Relaxed surfaces of ScInTe3 (R3m)

Miller indices refer to the conventional cell with roughly a = 4.2 Å, c = 32.5 Å. A slab's termination, or an adsorbate's site, needn't be the most stable one. Unless it was free, the lattice is the bulk crystal's, which may come from another functional.

A (0001) slab (2 In, 2 Sc and 6 Te atoms), relaxed in r2SCAN+rVV10 with the first 4 atoms held:
10
Lattice="4.2847 0 0 -2.1424 3.7107 0 0 0 32.5102" pbc="T T F"
In 2.142 1.237 13.346
Te 0 0 14.687
Te 0 2.474 17.823
Sc 2.142 1.237 19.311
Te 0 0 7.467
Sc 0 2.474 8.927
Te 2.142 1.237 10.621
Te 0 0 20.988
In 0 0 23.714
Te 0 2.474 25.084

A (10-17) slab (12 In, 12 Sc and 36 Te atoms), relaxed in r2SCAN+rVV10 with the first 30 atoms held:
60
Lattice="8.5694 0 0 -2.1424 13.5115 0 0 0 31.9922" pbc="T T F"
Te 2.142 12.736 12.054
Te 6.427 12.736 12.054
Te 2.142 8.728 12.178
Te 6.427 8.728 12.178
Sc 0 10.663 12.174
Sc 4.285 10.663 12.174
In 2.142 3.706 13.147
In 6.427 3.706 13.147
Te 0 5.528 13.238
Te 4.285 5.528 13.238
Te 2.142 1.603 14.903
Te 6.427 1.603 14.903
Te 0 11.106 15.027
Te 4.285 11.106 15.027
Sc 2.142 13.041 15.023
Sc 6.427 13.041 15.023
In 0 6.084 15.996
In 4.285 6.084 15.996
Te 2.142 7.906 16.086
Te 6.427 7.906 16.086
Te 0 3.981 17.752
Te 4.285 3.981 17.752
Sc 2.142 1.907 17.871
Sc 6.427 1.907 17.871
Te 2.142 13.484 17.875
Te 6.427 13.484 17.875
In 2.142 8.462 18.845
In 6.427 8.462 18.845
Te 0 10.284 18.935
Te 4.285 10.284 18.935
Te 4.595 0.595 7.479
Te 8.245 0.561 7.488
In 0 13.113 7.68
Te 0 8.112 7.916
Te 4.286 6.607 8.98
Te 0.002 10.598 9.159
Te 4.283 10.755 9.181
Sc 2.485 8.635 9.419
Sc 6.084 8.638 9.419
In -0.044 1.268 10.187
In 4.328 1.276 10.181
Te 2.137 3.066 10.378
Te 6.432 3.147 10.375
Te 2.142 6.189 20.365
Te 6.427 6.212 20.387
Te 6.427 2.245 20.729
Te 2.142 2.284 20.724
Sc -0.037 4.176 20.733
Sc 4.321 4.177 20.733
In -0.004 10.815 21.791
In 4.287 10.836 21.843
Te 2.123 12.549 22.059
Te 6.445 12.555 22.068
Sc 2.136 6.65 23.13
Sc 6.431 6.64 23.16
Te -0.004 8.573 23.458
Te 4.286 8.569 23.466
In 2.153 0.996 23.617
Te 0.011 4.701 23.554
Te 4.273 4.709 23.555

A (1 0 -1 10) slab (6 In, 6 Sc and 18 Te atoms), relaxed in r2SCAN+rVV10 with the first 15 atoms held:
30
Lattice="4.2847 0 0 0 16.1427 0 0 0 29.9829" pbc="T T F"
Te 0 3.9 12.166
Te 0 10.314 12.219
In 2.142 8.504 12.451
Sc 2.142 1.881 12.65
Te 0 16.119 12.995
Te 2.142 6.744 14.551
Te 2.142 13.157 14.603
In 0 11.347 14.836
Sc 0 4.724 15.034
Te 2.142 2.82 15.38
Te 0 9.587 16.935
Te 0 16 16.988
In 2.142 14.191 17.22
Sc 2.142 7.567 17.419
Te 0 5.663 17.764
Te 0 4.631 7.385
In 2.142 2.819 7.852
Te 2.142 0.823 9.727
Te 2.142 7.456 9.801
In 0 5.652 10.07
Te 2.142 13.24 10.42
Sc 0 14.99 10.428
Te 2.142 12.223 19.105
In 0 1.018 19.661
Te 2.142 2.732 19.729
Sc 0 10.287 19.845
Te 2.142 8.414 20.166
Te 0 15.181 21.647
Sc 2.142 13.245 21.719
Te 0 11.45 22.481
